Relaxed point defects in W7Re2B4C7 (Pmm2)

Each is one defect in a periodic cell, named by the atoms that it adds and removes. Nearby atoms may have rearranged, and its site needn't be the most stable one. Unless it was free, the lattice is the bulk crystal's, which may come from another functional.

Cu in place of one W atom (B48C84CuRe24W83), relaxed in r2SCAN:
240
Lattice="-8.7119 0 5.0361 8.7119 0 5.0361 0 27.3968 0" pbc="T T T"
W 0.001 0.004 0.002
W 0.001 2.84 0.007
B 0.003 7.882 0.001
C 0.002 13.7 0.002
C 0.001 16.549 0.005
B 0.001 19.514 0.006
W 0.001 24.563 0.005
C 0.001 1.424 1.679
C 2.906 1.424 1.679
C 0 4.279 1.676
B -2.899 7.236 1.675
B 0.002 7.24 1.67
Re -2.892 9.449 1.692
Re -0.003 9.449 1.668
W -2.896 12.28 1.677
W 0.008 12.274 1.663
W 0.002 15.11 1.674
Re -2.902 17.95 1.684
Re 0.002 17.949 1.683
Re 2.904 17.949 1.683
B 0.002 20.161 1.672
C 0.001 23.124 1.673
C 0.001 25.976 1.677
W -4.355 0.003 2.519
W -1.452 0.004 2.519
W 1.453 0.004 2.519
W 4.358 0.004 2.519
W -1.452 2.843 2.514
W 1.453 2.845 2.518
W -4.351 5.663 2.519
W -1.453 5.666 2.521
W 1.453 5.684 2.528
W 4.359 5.666 2.521
B -1.441 7.902 2.518
B 1.453 7.886 2.49
B 4.347 7.902 2.518
C -4.342 10.832 2.515
C -1.44 10.829 2.514
C 4.346 10.829 2.515
C 1.453 10.874 2.453
C -1.448 13.705 2.516
C 1.453 13.689 2.515
C -1.45 16.566 2.511
C 1.453 16.562 2.512
B -1.45 19.503 2.513
B 1.453 19.503 2.513
W -4.355 21.737 2.521
W -1.451 21.736 2.521
W 1.453 21.735 2.521
W 4.357 21.736 2.521
W -1.451 24.561 2.514
W 1.453 24.56 2.515
C -7.259 1.429 4.2
C -4.355 1.428 4.199
C -1.451 1.428 4.198
C 1.453 1.428 4.199
C 4.357 1.428 4.198
C 7.261 1.428 4.199
C -7.259 4.29 4.205
C -4.355 4.293 4.203
C -1.45 4.294 4.204
C 1.453 4.255 4.205
C 4.356 4.294 4.204
C 7.261 4.293 4.203
B -7.259 7.224 4.203
B -4.353 7.227 4.201
B -1.446 7.231 4.206
B 1.453 7.207 4.202
B 4.352 7.231 4.206
B 7.258 7.227 4.201
Cu 1.453 9.357 4.178
W -4.355 9.456 4.192
W -1.435 9.467 4.206
W 4.341 9.467 4.206
W 1.453 12.203 4.198
W -4.353 12.28 4.198
W -1.456 12.277 4.213
W 4.362 12.277 4.213
W 7.259 12.28 4.198
W -7.259 15.116 4.197
W -4.354 15.116 4.2
W -1.45 15.112 4.2
W 1.453 15.099 4.199
W 4.356 15.112 4.2
W 7.26 15.116 4.2
W -4.355 17.938 4.193
W -1.45 17.937 4.193
W 1.453 17.934 4.193
W 4.356 17.937 4.193
B -7.259 20.17 4.201
B -4.355 20.171 4.202
B -1.451 20.17 4.202
B 1.453 20.17 4.201
B 4.357 20.17 4.202
B 7.261 20.171 4.202
C -7.259 23.108 4.203
C -4.355 23.108 4.204
C -1.451 23.108 4.204
C 1.453 23.11 4.204
C 4.357 23.108 4.204
C 7.261 23.108 4.204
C -7.259 25.973 4.2
C -4.355 25.973 4.199
C -1.451 25.972 4.199
C 1.453 25.972 4.199
C 4.357 25.972 4.199
C 7.261 25.973 4.199
W -5.807 0.004 5.038
W -2.903 0.003 5.037
W 0.001 0.004 5.037
W 2.905 0.004 5.037
W 5.809 0.003 5.037
W -5.807 2.84 5.043
W -2.903 2.839 5.041
W 0.002 2.844 5.04
W 2.904 2.844 5.04
W 5.809 2.839 5.04
Re -5.804 5.674 5.033
Re -2.906 5.675 5.034
Re 0.004 5.694 5.035
Re 2.902 5.693 5.035
Re 5.812 5.675 5.034
B -5.809 7.882 5.037
B -2.9 7.887 5.046
B 5.806 7.887 5.046
C -2.906 10.846 5.044
C 5.812 10.846 5.044
C -5.808 10.853 5.029
C -5.808 13.7 5.039
C -2.903 13.699 5.041
C 0.005 13.688 5.038
C 2.901 13.688 5.038
C 5.809 13.699 5.041
C -5.807 16.549 5.041
C -2.903 16.55 5.042
C 0.003 16.545 5.04
C 2.903 16.545 5.04
C 5.809 16.55 5.042
B -5.807 19.514 5.042
B -2.903 19.514 5.042
B 0.002 19.513 5.042
B 2.904 19.513 5.042
B 5.809 19.514 5.042
Re -5.807 21.725 5.031
Re -2.903 21.725 5.031
Re 0.001 21.725 5.031
Re 2.905 21.725 5.031
Re 5.809 21.725 5.031
W -5.807 24.563 5.041
W -2.903 24.563 5.041
W 0.001 24.563 5.041
W 2.905 24.563 5.041
W 5.809 24.563 5.041
B -0.007 7.865 5.067
B 2.914 7.864 5.067
C -0.044 10.897 5.081
C 2.95 10.897 5.081
C -2.902 1.425 6.713
C 0.002 1.424 6.713
C 2.904 1.424 6.713
C 5.808 1.425 6.713
C -5.806 4.279 6.712
C -2.903 4.274 6.708
C 0.002 4.278 6.707
C 2.904 4.278 6.708
C 5.809 4.274 6.708
B -5.808 7.24 6.706
B -2.907 7.236 6.711
B 0.002 7.235 6.717
B 2.904 7.235 6.717
Re -5.803 9.45 6.705
Re -2.914 9.449 6.728
Re -0.002 9.449 6.732
Re 2.908 9.449 6.732
W -5.814 12.274 6.699
W -2.91 12.28 6.713
W -0.011 12.274 6.711
W 2.917 12.274 6.711
W -5.808 15.11 6.71
W -2.905 15.114 6.711
W 0.001 15.11 6.708
W 2.905 15.11 6.708
W 5.811 15.115 6.711
Re -2.904 17.95 6.72
Re 0.001 17.949 6.718
Re 2.905 17.949 6.718
B -5.807 20.161 6.708
B -2.903 20.16 6.708
B 0.001 20.161 6.708
B 2.905 20.161 6.708
B 5.809 20.16 6.708
C -5.807 23.124 6.709
C -2.903 23.123 6.708
C 0.001 23.124 6.708
C 2.905 23.124 6.708
C 5.809 23.123 6.708
C -5.807 25.976 6.713
C -2.902 25.977 6.713
C 0.001 25.976 6.713
C 2.905 25.976 6.713
C 5.808 25.977 6.713
B -1.457 7.893 7.548
B 1.453 7.904 7.544
B 4.363 7.893 7.548
C 1.453 10.829 7.544
C -1.454 13.7 7.549
C 1.453 13.707 7.546
C 4.36 13.7 7.549
C -4.356 16.566 7.547
C -1.452 16.566 7.546
C 1.453 16.566 7.545
C 4.358 16.566 7.546
B -4.356 19.503 7.549
B -1.451 19.504 7.548
B 1.453 19.503 7.548
B 4.357 19.504 7.548
W -1.451 0.003 7.555
W 1.453 0.004 7.555
W -4.354 2.843 7.55
W -1.45 2.841 7.551
W 1.453 2.843 7.552
W 4.356 2.841 7.551
W -1.455 5.663 7.555
W 1.453 5.664 7.562
C -1.464 10.832 7.551
C -4.358 13.705 7.552
W -1.451 21.737 7.557
W 1.453 21.736 7.557
W -4.355 24.561 7.551
W -1.451 24.561 7.551
W 1.453 24.561 7.551
W 4.357 24.561 7.551
W -1.451 9.457 9.228
W 1.453 9.461 9.222
W 1.453 12.281 9.227
W -1.451 17.938 9.229
W 1.453 17.938 9.228
Re -0.002 5.674 10.069
C 0.002 10.853 10.065
Re 0.001 21.725 10.067

Cu in place of one Re atom (B48C84CuRe23W84), relaxed in r2SCAN:
240
Lattice="-8.7119 0 5.0361 8.7119 0 5.0361 0 27.3968 0" pbc="T T T"
W 0 0.002 0.001
W 0 2.839 0.006
C 0 13.691 0.007
C 0 16.547 0.01
B 0 19.513 0.007
W 0 24.561 0.005
C 0 1.422 1.677
C 0 4.249 1.67
B 0 7.23 1.674
Cu 0 9.366 1.686
W 0 12.209 1.676
W -2.913 12.278 1.686
W 2.913 12.278 1.686
W 0 15.099 1.675
Re -2.904 17.95 1.685
Re 0 17.946 1.684
Re 2.904 17.95 1.685
B 0 20.16 1.673
C 0 23.124 1.673
C 0 25.975 1.677
W -4.356 0.001 2.518
W -1.452 0.001 2.519
W 1.452 0.001 2.519
W 4.356 0.001 2.518
W -1.45 2.841 2.513
W 1.45 2.841 2.513
W -4.358 5.66 2.523
W -1.452 5.675 2.517
W 1.452 5.675 2.517
W 4.358 5.66 2.523
B -1.49 7.861 2.517
B 1.49 7.861 2.517
C -1.527 10.896 2.543
C 1.527 10.896 2.543
C -1.452 13.693 2.514
C 1.452 13.693 2.514
C -1.45 16.563 2.511
C 1.45 16.563 2.511
B -1.452 19.503 2.513
B 1.452 19.503 2.513
W -4.356 21.736 2.522
W -1.452 21.735 2.522
W 1.452 21.735 2.522
W 4.356 21.736 2.522
W -1.452 24.559 2.515
W 1.452 24.559 2.515
C -7.259 1.425 4.199
C -4.355 1.426 4.198
C -1.451 1.425 4.199
C 1.451 1.425 4.199
C 4.355 1.426 4.198
C 7.259 1.425 4.199
C -7.261 4.291 4.202
C -4.354 4.285 4.204
C -1.451 4.292 4.201
C 1.451 4.292 4.201
C 4.354 4.285 4.204
C 7.261 4.291 4.202
B -7.255 7.223 4.197
B -4.361 7.224 4.204
B -1.458 7.227 4.199
B 1.458 7.227 4.199
B 4.361 7.224 4.204
B 7.255 7.223 4.197
W -4.37 9.461 4.2
W -1.461 9.466 4.177
W 1.461 9.466 4.177
W 4.37 9.461 4.2
W -4.365 12.281 4.206
W -1.468 12.28 4.2
W 1.468 12.28 4.2
W 4.365 12.281 4.206
W -7.261 15.114 4.201
W -4.359 15.118 4.202
W -1.452 15.114 4.2
W 1.452 15.114 4.2
W 4.359 15.118 4.202
W 7.261 15.114 4.201
W -4.356 17.938 4.195
W -1.452 17.938 4.193
W 1.452 17.938 4.193
W 4.356 17.938 4.195
B -7.26 20.17 4.203
B -4.356 20.17 4.203
B -1.452 20.171 4.202
B 1.452 20.171 4.202
B 4.356 20.17 4.203
B 7.26 20.17 4.203
C -7.26 23.107 4.205
C -4.356 23.107 4.204
C -1.452 23.107 4.204
C 1.452 23.107 4.204
C 4.356 23.107 4.204
C 7.26 23.107 4.205
C -7.26 25.971 4.199
C -4.356 25.971 4.199
C -1.452 25.971 4.199
C 1.452 25.971 4.199
C 4.356 25.971 4.199
C 7.26 25.971 4.199
W -5.808 0.002 5.037
W -2.904 0.001 5.036
W 0 0.001 5.037
W 2.904 0.001 5.036
W 5.808 0.002 5.037
W -5.807 2.838 5.04
W -2.903 2.836 5.04
W 0 2.839 5.04
W 2.903 2.836 5.04
W 5.807 2.838 5.04
Re -5.806 5.673 5.031
Re -2.906 5.671 5.033
Re 0 5.676 5.028
Re 2.906 5.671 5.033
Re 5.806 5.673 5.031
B -2.909 7.883 5.041
B 0 7.892 5.023
B 2.909 7.883 5.041
C -5.815 10.848 5.049
C -2.912 10.85 5.047
C 0 10.847 5.029
C 2.912 10.85 5.047
C 5.815 10.848 5.049
C -5.811 13.708 5.041
C -2.906 13.7 5.04
C 0 13.707 5.036
C 2.906 13.7 5.04
C 5.811 13.708 5.041
C -5.809 16.551 5.044
C -2.905 16.55 5.043
C 0 16.55 5.042
C 2.905 16.55 5.043
C 5.809 16.551 5.044
B -5.808 19.513 5.043
B -2.904 19.514 5.043
B 0 19.512 5.042
B 2.904 19.514 5.043
B 5.808 19.513 5.043
Re -5.808 21.724 5.032
Re -2.904 21.725 5.031
Re 0 21.725 5.031
Re 2.904 21.725 5.031
Re 5.808 21.724 5.032
W -5.808 24.562 5.041
W -2.904 24.562 5.041
W 0 24.561 5.041
W 2.904 24.562 5.041
W 5.808 24.562 5.041
B -5.818 7.891 5.051
B 5.818 7.891 5.051
C -5.809 1.422 6.712
C -2.904 1.422 6.713
C 0 1.422 6.714
C 2.904 1.422 6.713
C 5.809 1.422 6.712
C -5.809 4.275 6.708
C -2.903 4.274 6.708
C 0 4.27 6.708
C 2.903 4.274 6.708
C 5.809 4.275 6.708
B -5.796 7.234 6.709
B -2.902 7.234 6.708
B 0 7.236 6.699
B 2.902 7.234 6.708
B 5.796 7.234 6.709
Re -5.788 9.449 6.724
Re -2.905 9.444 6.719
Re 0 9.449 6.701
Re 2.905 9.444 6.719
Re 5.788 9.449 6.724
W -2.903 12.282 6.712
W 0 12.28 6.702
W 2.903 12.282 6.712
W -5.808 15.112 6.711
W -2.904 15.116 6.71
W 0 15.116 6.707
W 2.904 15.116 6.71
W 5.808 15.112 6.711
Re -2.904 17.95 6.72
Re 0 17.95 6.72
Re 2.904 17.95 6.72
B -5.808 20.161 6.709
B -2.904 20.162 6.709
B 0 20.161 6.709
B 2.904 20.162 6.709
B 5.808 20.161 6.709
C -5.808 23.123 6.709
C -2.904 23.123 6.709
C 0 23.122 6.709
C 2.904 23.123 6.709
C 5.808 23.123 6.709
C -5.808 25.975 6.713
C -2.904 25.975 6.713
C 0 25.975 6.714
C 2.904 25.975 6.713
C 5.808 25.975 6.713
W -4.357 2.838 7.55
W 4.357 2.838 7.55
B -1.449 7.893 7.544
B 1.449 7.893 7.544
C -1.45 10.829 7.539
C 1.45 10.829 7.539
C -1.449 13.701 7.548
C 1.449 13.701 7.548
C -4.355 16.567 7.548
C -1.451 16.567 7.547
C 1.451 16.567 7.547
C 4.355 16.567 7.548
B -4.356 19.504 7.549
B -1.452 19.504 7.55
B 1.452 19.504 7.55
B 4.356 19.504 7.549
W -1.452 0.001 7.555
W 1.452 0.001 7.555
W -1.452 2.838 7.551
W 1.452 2.838 7.551
W -1.449 5.66 7.552
W 1.449 5.66 7.552
B -4.347 7.889 7.557
B 4.347 7.889 7.557
C -4.34 10.837 7.558
C 4.34 10.837 7.558
C -4.354 13.701 7.554
C 4.354 13.701 7.554
W -1.451 21.736 7.558
W 1.451 21.736 7.558
W -4.356 24.56 7.551
W -1.452 24.559 7.551
W 1.452 24.559 7.551
W 4.356 24.56 7.551
W -1.44 9.464 9.236
W 1.44 9.464 9.236
W -1.445 12.28 9.222
W 1.445 12.28 9.222
W -1.452 17.938 9.231
W 1.452 17.938 9.231
B 0 7.839 10.045
C 0 10.917 10.001
Re 0 5.684 10.065
Re 0 21.724 10.068

Cu in place of one B atom (B47C84CuRe24W84), relaxed in r2SCAN:
240
Lattice="-8.7119 0 5.0361 8.7119 0 5.0361 0 27.3968 0" pbc="T T T"
W 0.001 2.816 0.001
C 0.001 10.876 0.002
C 0.001 13.712 0.005
C 0.001 16.557 0.008
B 0.001 19.515 0.007
W 0.001 24.555 0.005
Cu 0.001 7.232 1.649
C 0.001 1.407 1.675
C 0.001 4.258 1.668
Re -2.919 9.461 1.697
Re 0.001 9.543 1.693
Re 2.921 9.461 1.697
W 0.001 12.306 1.677
W 0.001 15.128 1.676
Re -2.903 17.956 1.685
Re 0.001 17.956 1.685
Re 2.905 17.956 1.685
B 0.001 20.164 1.673
C 0.001 23.12 1.673
C 0.001 25.965 1.676
W -1.451 2.82 2.513
W 1.453 2.82 2.513
W -4.355 5.655 2.524
W 4.357 5.655 2.524
C -1.463 10.862 2.521
C 1.465 10.862 2.521
C -1.453 13.714 2.517
C 1.455 13.714 2.517
C -1.451 16.574 2.512
C 1.453 16.574 2.512
B -1.451 19.506 2.514
B 1.453 19.506 2.514
W -4.355 21.735 2.522
W -1.451 21.734 2.522
W 1.453 21.734 2.522
W 4.357 21.735 2.522
W -1.451 24.553 2.514
W 1.453 24.553 2.514
W -4.355 27.387 2.518
W -1.451 27.385 2.518
W 1.453 27.385 2.518
W 4.357 27.387 2.518
W -1.504 5.605 2.551
W 1.506 5.605 2.551
B -1.558 7.949 2.576
B 1.56 7.949 2.576
C -7.257 1.413 4.196
C -4.355 1.415 4.198
C -1.452 1.414 4.199
C 1.454 1.414 4.199
C 4.357 1.415 4.198
C 7.259 1.413 4.196
C -7.246 4.265 4.189
C -4.353 4.28 4.202
C -1.454 4.267 4.217
C 1.456 4.267 4.217
C 4.355 4.28 4.202
B -4.362 7.231 4.206
B -1.457 7.233 4.206
B 1.459 7.233 4.206
B 4.364 7.231 4.206
W -4.363 9.465 4.2
W -1.463 9.473 4.204
W 1.465 9.473 4.204
W 4.365 9.465 4.2
W -7.258 12.289 4.199
W -4.357 12.289 4.205
W -1.455 12.292 4.205
W 1.457 12.292 4.205
W 4.36 12.289 4.205
W 7.26 12.289 4.199
W -7.259 15.127 4.202
W -4.356 15.126 4.203
W -1.452 15.128 4.202
W 1.454 15.128 4.202
W 4.358 15.126 4.203
W 7.261 15.127 4.202
W -4.355 17.944 4.195
W -1.451 17.945 4.195
W 1.453 17.945 4.195
W 4.357 17.944 4.195
B -7.259 20.173 4.203
B -4.355 20.173 4.203
B -1.451 20.174 4.203
B 1.453 20.174 4.203
B 4.357 20.173 4.203
B 7.261 20.173 4.203
C -7.259 23.105 4.204
C -4.355 23.105 4.204
C -1.451 23.105 4.204
C 1.453 23.105 4.204
C 4.357 23.105 4.204
C 7.261 23.105 4.204
C -7.259 25.963 4.198
C -4.355 25.964 4.198
C -1.451 25.963 4.198
C 1.453 25.963 4.198
C 4.357 25.964 4.198
C 7.261 25.963 4.198
W -5.805 2.823 5.038
W -2.905 2.823 5.043
W 0.001 2.823 5.042
W 2.907 2.823 5.043
W 5.807 2.823 5.038
Re -5.807 5.662 5.029
Re -2.907 5.668 5.031
Re 0.001 5.665 5.028
Re 2.909 5.668 5.031
Re 5.809 5.662 5.029
B -5.811 7.889 5.042
B -2.91 7.883 5.049
B 0.001 7.889 5.039
B 2.913 7.883 5.049
B 5.813 7.889 5.042
C -5.809 10.865 5.048
C -2.909 10.86 5.048
C 0.001 10.869 5.041
C 2.911 10.86 5.048
C 5.811 10.865 5.048
C -5.808 13.71 5.042
C -2.905 13.709 5.043
C 0.001 13.711 5.041
C 2.908 13.709 5.043
C 5.81 13.71 5.042
C -5.807 16.556 5.044
C -2.903 16.556 5.044
C 0.001 16.555 5.044
C 2.905 16.556 5.044
C 5.809 16.556 5.044
B -5.807 19.515 5.044
B -2.903 19.515 5.043
B 0.001 19.515 5.043
B 2.905 19.515 5.043
B 5.809 19.515 5.044
Re -5.807 21.723 5.032
Re -2.903 21.723 5.032
Re 0.001 21.723 5.031
Re 2.905 21.723 5.032
Re 5.809 21.723 5.032
W -5.807 24.555 5.041
W -2.903 24.555 5.041
W 0.001 24.555 5.041
W 2.905 24.555 5.041
W 5.809 24.555 5.041
W -8.711 27.385 5.035
W -5.806 27.387 5.036
W -2.903 27.387 5.036
W 0.001 27.387 5.037
W 2.905 27.387 5.036
W 5.808 27.387 5.036
C -5.806 1.41 6.712
C -2.904 1.411 6.712
C 0.001 1.411 6.712
C 2.906 1.411 6.712
C 5.808 1.41 6.712
C -5.796 4.253 6.704
C -2.904 4.264 6.706
C 0.001 4.263 6.706
C 2.906 4.264 6.706
C 5.798 4.253 6.704
B -5.807 7.239 6.711
B -2.905 7.239 6.708
B 0.001 7.239 6.702
B 2.907 7.239 6.708
B 5.809 7.239 6.711
Re -2.903 9.453 6.722
Re 0.001 9.453 6.713
Re 2.905 9.453 6.722
W -5.802 12.293 6.713
W -2.903 12.291 6.712
W 0.001 12.291 6.709
W 2.905 12.291 6.712
W 5.804 12.293 6.713
W -5.806 15.125 6.712
W -2.903 15.124 6.712
W 0.001 15.124 6.711
W 2.905 15.124 6.712
W 5.809 15.125 6.712
Re -2.903 17.955 6.721
Re 0.001 17.955 6.721
Re 2.905 17.955 6.721
B -5.807 20.164 6.71
B -2.903 20.164 6.71
B 0.001 20.164 6.709
B 2.905 20.164 6.71
B 5.809 20.164 6.71
C -5.807 23.12 6.709
C -2.903 23.12 6.709
C 0.001 23.12 6.709
C 2.905 23.12 6.709
C 5.809 23.12 6.709
C -5.807 25.967 6.713
C -2.903 25.968 6.713
C 0.001 25.967 6.713
C 2.905 25.968 6.713
C 5.809 25.967 6.713
W -4.352 2.826 7.549
W -1.453 2.825 7.545
W 1.455 2.825 7.545
W 4.354 2.826 7.55
B -1.453 7.891 7.538
B 1.455 7.891 7.538
C -1.451 10.842 7.543
C 1.453 10.842 7.543
C -4.355 16.572 7.549
C -1.451 16.572 7.548
C 1.453 16.572 7.548
C 4.357 16.572 7.549
B -4.355 19.506 7.55
B 4.357 19.506 7.55
W -1.449 5.654 7.551
W 1.451 5.654 7.551
B -4.348 7.892 7.553
B 4.35 7.892 7.553
C -4.349 10.842 7.553
C 4.351 10.842 7.553
C -4.353 13.709 7.554
C -1.45 13.709 7.55
C 1.453 13.709 7.55
C 4.355 13.709 7.554
B -1.451 19.506 7.55
B 1.453 19.506 7.55
W -1.451 21.734 7.558
W 1.453 21.734 7.558
W -4.355 24.554 7.55
W -1.451 24.553 7.551
W 1.453 24.553 7.551
W 4.357 24.554 7.55
W -1.451 27.387 7.554
W 1.453 27.387 7.554
C -1.464 4.265 9.225
B -1.452 7.228 9.231
B 1.454 7.228 9.231
W -1.449 9.469 9.214
W 1.451 9.469 9.214
W -1.451 17.944 9.231
W 1.453 17.944 9.231
B 0.001 7.93 9.935
Re 0.001 5.605 9.984
Re 0.001 21.724 10.068

Cu in place of one C atom (B48C83CuRe24W84), relaxed in r2SCAN:
240
Lattice="-8.7119 0 5.0361 8.7119 0 5.0361 0 27.3968 0" pbc="T T T"
W -0.001 2.825 0.002
C -0.02 10.85 0.017
C -0.001 16.567 0.007
B 0 19.524 0.007
W 0 24.562 0.005
W 0 27.392 0
Re -0.126 9.357 1.622
W -0.073 12.357 1.646
C 0.001 1.412 1.677
C -0.002 4.254 1.669
B -0.004 7.198 1.669
W -0.002 15.143 1.675
Re -2.905 17.964 1.684
Re -0.001 17.968 1.684
Re 2.905 17.968 1.684
B 0 20.173 1.673
C 0 23.127 1.673
C 0 25.971 1.676
W -1.454 2.827 2.514
W 1.452 2.827 2.514
W -1.458 5.642 2.52
W 1.452 5.644 2.518
B -1.474 7.853 2.515
B 1.452 7.903 2.506
C -1.467 10.832 2.496
Cu 1.452 10.81 2.468
C -1.476 13.733 2.52
C 1.452 13.723 2.517
C -1.454 16.584 2.511
C 1.452 16.588 2.511
B -1.452 19.515 2.514
B 1.452 19.515 2.513
W -4.356 21.741 2.522
W -1.452 21.743 2.522
W 1.452 21.742 2.522
W 4.356 21.743 2.522
W -1.452 24.56 2.515
W 1.452 24.559 2.515
W -4.356 27.392 2.518
W -1.452 27.392 2.518
W 1.452 27.392 2.518
W 4.356 27.392 2.518
C -7.26 1.416 4.197
C -4.355 1.417 4.198
C -1.453 1.417 4.199
C 1.452 1.414 4.197
C 4.357 1.417 4.199
C 7.259 1.417 4.198
C -7.26 4.268 4.202
C -4.354 4.273 4.2
C -1.452 4.267 4.205
C 1.452 4.271 4.204
C 4.356 4.267 4.205
C 7.257 4.273 4.2
B -7.26 7.205 4.202
B -4.348 7.212 4.195
B -1.453 7.202 4.201
B 1.452 7.2 4.203
B 4.357 7.202 4.201
B 7.252 7.212 4.195
W -7.26 9.457 4.215
W -4.345 9.455 4.186
W -1.439 9.457 4.183
W 4.343 9.457 4.183
W -7.26 12.287 4.209
W -4.348 12.287 4.193
W -1.452 12.289 4.199
W 4.356 12.289 4.199
W 7.252 12.287 4.193
W -7.26 15.134 4.198
W -4.353 15.135 4.198
W -1.456 15.135 4.204
W 1.452 15.143 4.201
W 4.36 15.135 4.204
W 7.257 15.135 4.198
W -4.356 17.953 4.194
W -1.452 17.954 4.195
W 1.452 17.956 4.196
W 4.356 17.954 4.195
B -7.26 20.182 4.202
B -4.356 20.181 4.202
B -1.452 20.182 4.203
B 1.452 20.182 4.202
B 4.356 20.182 4.203
B 7.26 20.181 4.202
C -7.26 23.112 4.204
C -4.356 23.111 4.204
C -1.452 23.111 4.204
C 1.452 23.112 4.205
C 4.356 23.111 4.204
C 7.26 23.111 4.204
C -7.26 25.968 4.199
C -4.356 25.968 4.199
C -1.452 25.968 4.198
C 1.452 25.967 4.199
C 4.356 25.968 4.198
C 7.26 25.968 4.199
W 1.452 9.387 4.307
W 1.452 12.353 4.264
W -5.807 2.825 5.039
W -2.903 2.825 5.04
W 0 2.826 5.041
W 2.904 2.826 5.041
W 5.807 2.825 5.04
Re -5.802 5.653 5.028
Re -2.902 5.658 5.028
Re 0.002 5.656 5.035
Re 2.902 5.656 5.035
Re 5.806 5.658 5.028
B -5.799 7.845 5.031
B 8.703 7.845 5.031
B -2.896 7.867 5.038
B 5.8 7.867 5.038
C -2.894 10.851 5.038
C 5.798 10.851 5.038
C -5.802 13.73 5.024
C -2.9 13.712 5.039
C 5.804 13.712 5.039
C -5.807 16.567 5.043
C -2.903 16.565 5.043
C 0 16.566 5.046
C 2.904 16.566 5.046
C 5.807 16.565 5.043
B -5.808 19.524 5.043
B -2.904 19.523 5.043
B 0 19.524 5.043
B 2.904 19.524 5.043
B 5.808 19.523 5.043
Re -5.808 21.731 5.031
Re -2.904 21.73 5.031
Re 0 21.731 5.031
Re 2.904 21.731 5.031
Re 5.808 21.73 5.031
W -5.808 24.562 5.041
W -2.904 24.561 5.041
W 0 24.561 5.041
W 2.904 24.561 5.041
W 5.808 24.561 5.041
W -5.808 27.392 5.036
W -2.904 27.392 5.036
W 0 27.392 5.036
W 2.904 27.392 5.036
W 5.808 27.392 5.036
B -0.007 7.85 5.052
B 2.911 7.85 5.052
C -5.788 10.85 5.053
C 0.009 10.852 5.053
C 2.895 10.852 5.053
C -0.012 13.726 5.055
C 2.916 13.726 5.055
C -5.809 1.412 6.713
C -2.904 1.413 6.712
C 0 1.413 6.712
C 2.904 1.413 6.712
C 5.808 1.413 6.712
C -5.806 4.254 6.705
C -2.901 4.258 6.706
C 0 4.258 6.709
C 2.904 4.258 6.709
C 5.805 4.258 6.706
B -5.804 7.198 6.705
B -2.894 7.219 6.703
B 0.002 7.222 6.716
B 2.902 7.222 6.716
B 5.798 7.219 6.703
Re -5.682 9.357 6.658
Re -2.886 9.441 6.715
Re 0.003 9.443 6.732
Re 2.901 9.443 6.732
Re 5.79 9.441 6.715
W -2.89 12.29 6.709
W -0.003 12.29 6.721
W 2.907 12.29 6.721
W 5.794 12.29 6.709
W -5.735 12.357 6.682
W -5.806 15.143 6.711
W -2.898 15.133 6.71
W -0.001 15.132 6.716
W 2.905 15.132 6.716
W 5.802 15.133 6.71
Re -2.903 17.964 6.72
Re 0 17.964 6.721
Re 2.904 17.964 6.721
B -5.808 20.173 6.709
B -2.904 20.172 6.709
B 0 20.172 6.709
B 2.904 20.172 6.709
B 5.808 20.172 6.709
C -5.808 23.127 6.709
C -2.904 23.127 6.709
C 0 23.127 6.709
C 2.904 23.127 6.709
C 5.808 23.127 6.709
C -5.807 25.971 6.713
C -2.904 25.972 6.713
C 0 25.972 6.712
C 2.904 25.972 6.712
C 5.808 25.972 6.713
W -4.354 2.827 7.55
W -1.451 2.826 7.549
W 4.355 2.826 7.549
B -1.45 7.876 7.546
B 4.354 7.876 7.546
C -4.341 10.832 7.532
C -1.448 10.833 7.547
C 4.352 10.833 7.547
C -4.354 16.584 7.547
C -1.451 16.581 7.548
C 1.452 16.581 7.549
C 4.355 16.581 7.548
B -4.356 19.515 7.55
B -1.452 19.514 7.55
B 1.452 19.514 7.55
B 4.356 19.514 7.55
W 1.452 2.827 7.55
W -4.35 5.642 7.556
W -1.45 5.646 7.554
W 1.452 5.647 7.56
W 4.354 5.646 7.554
B -4.334 7.853 7.551
B 1.452 7.878 7.56
C 1.452 10.833 7.56
C -4.332 13.733 7.556
C -1.451 13.712 7.552
C 1.452 13.711 7.557
C 4.355 13.712 7.552
W -1.452 21.741 7.558
W 1.452 21.741 7.558
W -4.356 24.56 7.551
W -1.452 24.559 7.551
W 1.452 24.56 7.551
W 4.356 24.559 7.551
W -1.452 27.392 7.554
W 1.452 27.392 7.554
W -1.462 9.455 9.223
W -1.452 17.953 9.23
W 1.452 17.953 9.23
Re -0.006 5.653 10.064
C -0.006 13.73 10.06
Re 0 21.731 10.067
